Relaxed surfaces of HfO2 (P42/mnm)

Miller indices refer to the conventional cell with roughly a = 4.8 Å, c = 3.2 Å. A slab's termination, or an adsorbate's site, needn't be the most stable one. Unless it was free, the lattice is the bulk crystal's, which may come from another functional.

A (110) slab (6 Hf and 12 O atoms), relaxed in r2SCAN:
18
Lattice="3.2203 0 0 0 6.8422 0 0 0 24.5096" pbc="T T F"
O 0 0 7.539
Hf 1.61 0 8.672
O 1.61 2.153 8.696
O 1.61 4.689 8.696
Hf 0 3.421 8.95
O 0 0 10.195
O 0 3.421 10.915
Hf 0 0 12.255
O 1.61 1.379 12.255
Hf 1.61 3.421 12.255
O 1.61 5.464 12.255
O 0 3.421 13.594
O 0 0 14.315
Hf 0 3.421 15.559
Hf 1.61 0 15.837
O 1.61 2.153 15.813
O 1.61 4.689 15.813
O 0 0 16.97

A (110) slab with F added as an adsorbate (1 F, 12 Hf and 24 O atoms, net moment 1 μB), relaxed in r2SCAN with the first 24 atoms held:
37
Lattice="6.4406 0 0 0 6.8422 0 0 0 24.5096" pbc="T T F"
O 0 0 6.289
O 3.22 0 6.289
Hf 1.61 0 7.422
Hf 4.83 0 7.422
O 1.61 2.153 7.446
O 4.83 2.153 7.446
O 1.61 4.689 7.446
O 4.83 4.689 7.446
Hf 0 3.421 7.7
Hf 3.22 3.421 7.7
O 0 0 8.945
O 3.22 0 8.945
O 0 3.421 9.665
O 3.22 3.421 9.665
Hf 0 0 11.005
Hf 3.22 0 11.005
O 1.61 1.379 11.005
O 4.83 1.379 11.005
Hf 1.61 3.421 11.005
Hf 4.83 3.421 11.005
O 1.61 5.464 11.005
O 4.83 5.464 11.005
O 0 3.421 12.344
O 3.22 3.421 12.344
O 0 0.002 13.118
O 3.22 0 13.061
Hf 3.221 3.422 14.296
Hf 1.69 -0.001 14.508
Hf 4.751 0 14.509
O 1.65 2.111 14.474
O 4.79 2.111 14.473
O 1.647 4.731 14.472
O 4.793 4.731 14.471
Hf 0 3.419 14.559
O 0 0.005 15.652
O 3.22 6.839 15.72
F 6.438 3.421 16.468

A (110) slab (12 Hf and 24 O atoms), relaxed in HSE06+D4 with the first 24 atoms held:
36
Lattice="6.4406 0 0 0 6.8422 0 0 0 24.5096" pbc="T T F"
O 0 0 6.289
O 3.22 0 6.289
Hf 1.61 0 7.422
Hf 4.83 0 7.422
O 1.61 2.153 7.446
O 4.83 2.153 7.446
O 1.61 4.689 7.446
O 4.83 4.689 7.446
Hf 0 3.421 7.7
Hf 3.22 3.421 7.7
O 0 0 8.945
O 3.22 0 8.945
O 0 3.421 9.665
O 3.22 3.421 9.665
Hf 0 0 11.005
Hf 3.22 0 11.005
O 1.61 1.379 11.005
O 4.83 1.379 11.005
Hf 1.61 3.421 11.005
Hf 4.83 3.421 11.005
O 1.61 5.464 11.005
O 4.83 5.464 11.005
O 0 3.421 12.344
O 3.22 3.421 12.344
O 0 0 13.059
O 3.22 0 13.059
Hf 0 3.421 14.306
Hf 3.22 3.421 14.306
O 1.61 2.156 14.549
O 4.83 2.156 14.549
O 1.61 4.686 14.549
O 4.83 4.686 14.549
Hf 1.61 0 14.57
Hf 4.83 0 14.57
O 0 0 15.699
O 3.22 0 15.699

A (110) slab with F added as an adsorbate (1 F, 12 Hf and 24 O atoms, net moment 1 μB), relaxed in HSE06+D4 with the first 24 atoms held:
37
Lattice="6.4406 0 0 0 6.8422 0 0 0 24.5096" pbc="T T F"
O 0 0 6.289
O 3.22 0 6.289
Hf 1.61 0 7.422
Hf 4.83 0 7.422
O 1.61 2.153 7.446
O 4.83 2.153 7.446
O 1.61 4.689 7.446
O 4.83 4.689 7.446
Hf 0 3.421 7.7
Hf 3.22 3.421 7.7
O 0 0 8.945
O 3.22 0 8.945
O 0 3.421 9.665
O 3.22 3.421 9.665
Hf 0 0 11.005
Hf 3.22 0 11.005
O 1.61 1.379 11.005
O 4.83 1.379 11.005
Hf 1.61 3.421 11.005
Hf 4.83 3.421 11.005
O 1.61 5.464 11.005
O 4.83 5.464 11.005
O 0 3.421 12.344
O 3.22 3.421 12.344
O 0 0.001 13.145
O 3.22 6.841 13.062
Hf 3.22 3.421 14.293
O 1.65 2.111 14.463
O 4.791 2.111 14.462
Hf 0 3.419 14.536
O 1.648 4.73 14.463
O 4.792 4.73 14.462
Hf 1.701 6.841 14.48
Hf 4.739 6.841 14.48
O 0 0.005 15.667
O 3.22 6.84 15.695
F 0 3.422 16.45
